Relaxed structures: Cs2LiInF6

Shear strain was applied to Cs2LiInF6 between [11-20] and [0001]. The strain is the decrease of the right angle between them, in hundredths of a radian. Indices refer to the conventional cell of the ordered crystal (P-3m1). Only the atoms relaxed in the strained cells.

Cs2LiInF6 (P-3m1), relaxed in HSE06 (our DFT code):
{"group": "P-3m1", "cell": {"a": 6.405, "c": 5.388}, "sites": [["Cs", "2d", "1/3", "2/3", 0.8073], ["F", "6i", 0.1424, 0.2848, 0.2495], ["In", "1b", 0, 0, 0.5], ["Li", "1a", 0, 0, 0]]}

Cs2LiInF6 (P-3m1), relaxed in r2SCAN+rVV10 (our DFT code):
{"group": "P-3m1", "cell": {"a": 6.221, "c": 5.288}, "sites": [["Cs", "2d", "1/3", "2/3", 0.7929], ["F", "6i", 0.147, 0.2939, 0.2466], ["In", "1b", 0, 0, 0.5], ["Li", "1a", 0, 0, 0]]}

Cs2LiInF6 (P-3m1), relaxed in vdW-DF-cx (SIESTA):
{"group": "P-3m1", "cell": {"a": 6.243, "c": 5.406}, "sites": [["Cs", "2d", "1/3", "2/3", 0.7866], ["F", "6i", 0.149, 0.2979, 0.2484], ["In", "1b", 0, 0, 0.5], ["Li", "1a", 0, 0, 0]]}

Cs2LiInF6 (P-3m1), +0.75% shear strain between [11-20] and [0001], relaxed in HSE06 (our DFT code):
{"group": "P-1", "cell": {"a": 5.388, "b": 6.405, "c": 6.405, "alpha": 120.0, "beta": 90.21, "gamma": 90.21}, "sites": [["Cs", "2i", 0.1928, 0.6671, 0.3337], ["F", "2i", 0.247, 0.7158, 0.858], ["F", "2i", 0.2495, 0.1426, 0.8579], ["F", "2i", 0.2521, 0.1428, 0.2853], ["In", "1d", 0.5, 0, 0], ["Li", "1a", 0, 0, 0]]}

Cs2LiInF6 (P-3m1), +0.75% shear strain between [11-20] and [0001], relaxed in PBEsol (our DFT code):
{"group": "P-1", "cell": {"a": 5.356, "b": 6.273, "c": 6.273, "alpha": 120.0, "beta": 90.21, "gamma": 90.21}, "sites": [["Cs", "2i", 0.1954, 0.6671, 0.3337], ["F", "2i", 0.245, 0.7086, 0.8544], ["F", "2i", 0.2474, 0.1461, 0.8544], ["F", "2i", 0.2499, 0.1462, 0.2922], ["In", "1d", 0.5, 0, 0], ["Li", "1a", 0, 0, 0]]}

Cs2LiInF6 (P-3m1), +0.75% shear strain between [11-20] and [0001], relaxed in r2SCAN (our DFT code):
{"group": "P-1", "cell": {"a": 5.336, "b": 6.305, "c": 6.305, "alpha": 120.0, "beta": 90.21, "gamma": 90.21}, "sites": [["Cs", "2i", 0.2015, 0.667, 0.3337], ["F", "2i", 0.2454, 0.7104, 0.8553], ["F", "2i", 0.2477, 0.1452, 0.8552], ["F", "2i", 0.2499, 0.1453, 0.2903], ["In", "1d", 0.5, 0, 0], ["Li", "1a", 0, 0, 0]]}

Cs2LiInF6 (P-3m1), +0.75% shear strain between [11-20] and [0001], relaxed in r2SCAN+rVV10 (our DFT code):
{"group": "P-1", "cell": {"a": 5.288, "b": 6.22, "c": 6.22, "alpha": 120.0, "beta": 90.21, "gamma": 90.21}, "sites": [["Cs", "2i", 0.2072, 0.667, 0.3336], ["F", "2i", 0.2444, 0.7063, 0.8532], ["F", "2i", 0.2466, 0.1472, 0.8532], ["F", "2i", 0.2487, 0.1472, 0.2942], ["In", "1d", 0.5, 0, 0], ["Li", "1a", 0, 0, 0]]}

Cs2LiInF6 (P-3m1), +1.5% shear strain between [11-20] and [0001], relaxed in HSE06 (our DFT code):
{"group": "P-1", "cell": {"a": 5.388, "b": 6.405, "c": 6.405, "alpha": 120.0, "beta": 90.43, "gamma": 90.43}, "sites": [["Cs", "2i", 0.1931, 0.6675, 0.3341], ["F", "2i", 0.2444, 0.7163, 0.8584], ["F", "2i", 0.2496, 0.1429, 0.8582], ["F", "2i", 0.2547, 0.1432, 0.2858], ["In", "1d", 0.5, 0, 0], ["Li", "1a", 0, 0, 0]]}

Cs2LiInF6 (P-3m1), +1.5% shear strain between [11-20] and [0001], relaxed in PBEsol (our DFT code):
{"group": "P-1", "cell": {"a": 5.356, "b": 6.273, "c": 6.273, "alpha": 120.0, "beta": 90.43, "gamma": 90.43}, "sites": [["Cs", "2i", 0.1957, 0.6675, 0.3341], ["F", "2i", 0.2425, 0.709, 0.8547], ["F", "2i", 0.2474, 0.1464, 0.8546], ["F", "2i", 0.2524, 0.1466, 0.2927], ["In", "1d", 0.5, 0, 0], ["Li", "1a", 0, 0, 0]]}

Cs2LiInF6 (P-3m1), +1.5% shear strain between [11-20] and [0001], relaxed in r2SCAN (our DFT code):
{"group": "P-1", "cell": {"a": 5.336, "b": 6.305, "c": 6.305, "alpha": 120.0, "beta": 90.43, "gamma": 90.43}, "sites": [["Cs", "2i", 0.2017, 0.6674, 0.334], ["F", "2i", 0.2431, 0.7107, 0.8556], ["F", "2i", 0.2477, 0.1454, 0.8554], ["F", "2i", 0.2522, 0.1455, 0.2906], ["In", "1d", 0.5, 0, 0], ["Li", "1a", 0, 0, 0]]}

Cs2LiInF6 (P-3m1), +1.5% shear strain between [11-20] and [0001], relaxed in r2SCAN+rVV10 (our DFT code):
{"group": "P-1", "cell": {"a": 5.289, "b": 6.22, "c": 6.22, "alpha": 120.0, "beta": 90.43, "gamma": 90.43}, "sites": [["Cs", "2i", 0.2073, 0.6673, 0.3339], ["F", "2i", 0.2423, 0.7065, 0.8534], ["F", "2i", 0.2466, 0.1474, 0.8534], ["F", "2i", 0.2509, 0.1475, 0.2945], ["In", "1d", 0.5, 0, 0], ["Li", "1a", 0, 0, 0]]}

Cs2LiInF6 (P-3m1), +2.25% shear strain between [11-20] and [0001], relaxed in HSE06 (our DFT code):
{"group": "P-1", "cell": {"a": 5.388, "b": 6.405, "c": 6.405, "alpha": 120.0, "beta": 90.64, "gamma": 90.64}, "sites": [["Cs", "2i", 0.1934, 0.668, 0.3345], ["F", "2i", 0.2419, 0.7167, 0.8588], ["F", "2i", 0.2495, 0.1432, 0.8584], ["F", "2i", 0.2574, 0.1436, 0.2864], ["In", "1d", 0.5, 0, 0], ["Li", "1a", 0, 0, 0]]}

Cs2LiInF6 (P-3m1), +2.25% shear strain between [11-20] and [0001], relaxed in PBEsol (our DFT code):
{"group": "P-1", "cell": {"a": 5.356, "b": 6.273, "c": 6.273, "alpha": 120.0, "beta": 90.64, "gamma": 90.64}, "sites": [["Cs", "2i", 0.1961, 0.668, 0.3345], ["F", "2i", 0.2402, 0.7094, 0.855], ["F", "2i", 0.2474, 0.1466, 0.8548], ["F", "2i", 0.2549, 0.1469, 0.2931], ["In", "1d", 0.5, 0, 0], ["Li", "1a", 0, 0, 0]]}

Cs2LiInF6 (P-3m1), +2.25% shear strain between [11-20] and [0001], relaxed in r2SCAN (our DFT code):
{"group": "P-1", "cell": {"a": 5.336, "b": 6.305, "c": 6.305, "alpha": 120.0, "beta": 90.64, "gamma": 90.64}, "sites": [["Cs", "2i", 0.202, 0.6678, 0.3343], ["F", "2i", 0.2408, 0.711, 0.8558], ["F", "2i", 0.2477, 0.1456, 0.8556], ["F", "2i", 0.2545, 0.1458, 0.2909], ["In", "1d", 0.5, 0, 0], ["Li", "1a", 0, 0, 0]]}

Cs2LiInF6 (P-3m1), +2.25% shear strain between [11-20] and [0001], relaxed in r2SCAN+rVV10 (our DFT code):
{"group": "P-1", "cell": {"a": 5.289, "b": 6.22, "c": 6.22, "alpha": 120.0, "beta": 90.64, "gamma": 90.64}, "sites": [["Cs", "2i", 0.2076, 0.6676, 0.3341], ["F", "2i", 0.2402, 0.7067, 0.8536], ["F", "2i", 0.2467, 0.1476, 0.8536], ["F", "2i", 0.253, 0.1477, 0.2947], ["In", "1d", 0.5, 0, 0], ["Li", "1a", 0, 0, 0]]}

Cs2LiInF6 (P-3m1), +2.25% shear strain between [11-20] and [0001], relaxed in vdW-DF-cx (SIESTA):
{"group": "P-1", "cell": {"a": 5.406, "b": 6.243, "c": 6.243, "alpha": 120.0, "beta": 90.64, "gamma": 90.64}, "sites": [["Cs", "2i", 0.2139, 0.6675, 0.3338], ["F", "2i", 0.241, 0.7033, 0.8517], ["F", "2i", 0.249, 0.1498, 0.8514], ["F", "2i", 0.2552, 0.1499, 0.2988], ["In", "1d", 0.5, 0, 0], ["Li", "1a", 0, 0, 0]]}
